Relaxed point defects in KSn2BrI4 (P21/c)

Each is one defect in a periodic cell, named by the atoms that it adds and removes. Nearby atoms may have rearranged, and its site needn't be the most stable one. Unless it was free, the lattice is the bulk crystal's, which may come from another functional.

One Sn vacancy (Br8I32K8Sn15), relaxed in r2SCAN:
63
Lattice="9.5244 -9.6347 0.115 19.0488 0 0.2299 9.679 -9.6347 14.1068" pbc="T T T"
I 7.427 -0.314 0.115
Sn 12.206 -4.806 0.339
I 4.153 -2.866 0.909
I 14.385 -2.895 1.13
Br 19.181 -3.501 1.211
Br 9.931 -3.096 1.637
Sn 19.163 -10.171 2.562
K 14.306 -9.012 2.612
K 23.996 -8.814 2.74
I 16.701 -6.319 2.921
I 7.125 -5.968 2.893
I 12.101 -6.29 3.032
I 21.483 -6.368 3.191
I 16.642 -11.237 4.198
I 26.247 -11.093 4.347
I 11.839 -11.07 4.433
I 21.572 -10.909 4.538
K 4.663 -4.099 4.684
K 14.347 -4.066 4.732
Sn 9.386 -5.338 4.8
Sn 19.017 -5.502 5.031
Br 9.338 -7.929 5.646
Br 18.769 -8.102 5.845
I 14.562 -7.973 6.184
I 24.241 -7.785 6.402
Sn 11.972 -9.688 6.945
Sn 26.307 -9.888 6.96
Sn 16.639 -9.883 7.148
I 21.253 -5.271 7.224
I 11.852 -5.106 7.214
I 26.437 -14.334 7.333
I 17.056 -14.194 7.254
Sn 21.671 -9.385 7.308
I 14.07 -11.514 8.095
I 23.742 -11.374 8.148
Br 19.54 -11.239 8.526
Br 28.961 -11.447 8.577
Sn 19.43 -13.819 9.393
Sn 28.699 -13.984 9.557
K 23.984 -15.192 9.855
K 33.535 -15.128 9.934
I 16.729 -8.371 9.893
I 21.727 -8.157 10.274
I 11.506 -8.008 10.254
I 26.677 -8.32 10.37
I 16.664 -12.806 11.267
I 26.321 -12.994 11.383
I 21.629 -12.999 11.491
I 31.004 -13.186 11.578
K 14.202 -10.268 11.637
K 23.978 -10.378 11.819
Sn 19.204 -9.254 12
Sn 9.514 -8.47 12.284
Br 28.419 -16.245 12.812
Br 18.975 -15.712 13.275
I 24.024 -16.382 13.381
I 33.922 -16.06 13.541
I 11.471 -9.652 13.886
I 26.672 -9.801 14.122
Sn 16.488 -13.75 14.166
I 30.89 -19.019 14.319
Sn 30.89 -14.744 14.335
Sn 26.466 -14.477 14.284
